Relaxed structures from a DFT study of the aqueous cleavage of the Si-N bond of SiH3-NHSiH3 (a cluster model of hydrogen-rich nitride or polysilazane) by H3PO4; 3 further explicit waters

They can include metastable forms and fragments. Learned potentials proposed many of the starting structures.

The reactants' complex (16 H, 1 N, 7 O, 1 P and 2 Si atoms, singlet), relaxed in B3LYP-D4 in a continuum of water:
27
pbc="F F F"
Si 3.327 0.813 1.412
N 3.119 -0.204 -0.009
Si 2.713 -1.914 0.078
O 1.147 1.031 -1.442
P -0.308 0.682 -0.974
O -0.328 1.065 0.553
O -1.144 1.738 -1.778
O -0.732 -0.727 -1.212
O -3.301 -1.079 -0.399
O -3.697 1.315 -1.678
O -2.324 0.074 1.886
H 4.69 0.681 1.985
H 3.098 2.227 1.035
H 2.327 0.371 2.409
H 1.88 0.56 -0.922
H 1.528 -2.038 0.955
H 2.409 -2.388 -1.291
H 3.822 -2.727 0.639
H 3.846 -0.027 -0.713
H -1.089 0.662 1.1
H -2.157 1.601 -1.744
H -3.725 -1.935 -0.563
H -2.382 -1.138 -0.763
H -3.733 0.442 -1.216
H -4.145 1.939 -1.085
H -2.049 -0.579 2.549
H -2.795 -0.444 1.189

The products' complex (16 H, 1 N, 7 O, 1 P and 2 Si atoms, singlet), relaxed in B3LYP-D4 in a continuum of water:
27
pbc="F F F"
Si -0.297 1.02 -2.97
N -1.019 1.811 -1.499
Si 1.251 -2.183 -0.372
O -2.329 -0.664 1.001
P -0.846 -0.63 1.19
O -0.119 0.637 0.792
O -0.539 -0.998 2.703
O -0.209 -1.841 0.35
O -3.559 0.819 -0.891
O 2.458 1.04 1.487
O 2.011 -0.914 3.328
H 1.143 1.335 -2.954
H -0.989 1.595 -4.139
H -0.568 -0.419 -2.804
H -2.04 1.576 -1.395
H 2.237 -2.571 0.663
H 1.738 -1.001 -1.115
H 0.997 -3.31 -1.293
H 2.309 -0.207 2.699
H -0.587 1.439 -0.604
H 0.439 -0.989 2.959
H -3.152 0.229 -0.201
H -3.92 0.218 -1.56
H 1.509 0.974 1.204
H 2.548 1.92 1.881
H 2.462 -1.721 3.035
H -0.928 2.835 -1.493

An intermediate (16 H, 1 N, 7 O, 1 P and 2 Si atoms, singlet), relaxed in B3LYP-D4 in a continuum of water:
27
pbc="F F F"
Si 0.633 2.29 -2.934
N 0.928 1.692 -1.266
Si -0.609 1.702 0.012
O 0.043 -1.643 2.484
P -1.29 -1.853 1.639
O -1.913 -3.243 2.175
O -0.975 -1.966 0.175
O -2.288 -0.815 2.083
O -2.059 1.608 1.349
O 1.258 -1.178 -1.055
O 2.33 -2.134 1.267
H 1.923 2.393 -3.648
H -0.261 1.306 -3.576
H -0.015 3.613 -2.815
H 1.711 2.193 -0.827
H 0.2 0.973 1
H -0.679 3.174 0.051
H -1.456 1 -0.971
H 0.911 -1.858 2.018
H -1.4 -4.026 1.913
H 0.391 -1.474 -0.659
H -2.204 0.638 1.67
H -2.928 1.96 1.088
H 1.369 -1.697 -1.865
H 1.214 0.689 -1.291
H 2.128 -1.776 0.367
H 3.038 -1.57 1.617

An intermediate (16 H, 1 N, 7 O, 1 P and 2 Si atoms, singlet), relaxed in B3LYP-D4 in a continuum of water:
27
pbc="F F F"
Si -2.859 -3.609 0.733
N -1.407 -2.884 1.469
Si -0.438 -1.318 0.311
O -0.692 2.078 -1.463
P 0.021 0.74 -1.901
O -0.851 -0.037 -2.813
O 1.366 1.123 -2.625
O 0.425 -0.007 -0.588
O 3.109 2.585 -1.361
O 0.248 3.364 0.607
O 2.208 1.485 0.965
H -2.474 -4.074 -0.616
H -3.879 -2.541 0.661
H -3.354 -4.743 1.547
H -0.68 -3.587 1.648
H 0.465 -1.206 1.471
H -1.756 -0.651 0.342
H -0.206 -2.377 -0.69
H -0.402 3.407 1.326
H -1.617 -2.472 2.386
H 2.021 1.723 -2.131
H 2.869 3.525 -1.367
H 2.945 2.281 -0.437
H 0.964 2.771 0.935
H -0.322 2.567 -0.654
H 2.631 1.062 1.726
H 1.666 0.797 0.519

A reactant or product on its own (5 H, 4 O, 1 P and 1 Si atoms, singlet), relaxed in B3LYP-D4 in a continuum of water:
11
pbc="F F F"
O -2.414 -0.218 0.685
P -1.17 -0.346 -0.087
O -0.256 -1.591 0.272
O -1.51 -0.424 -1.629
O -0.159 0.83 0.084
Si 1.432 1.113 0.559
H -0.711 -2.452 0.305
H -0.749 -0.515 -2.231
H 1.606 0.618 1.94
H 2.332 0.409 -0.378
H 1.6 2.576 0.479
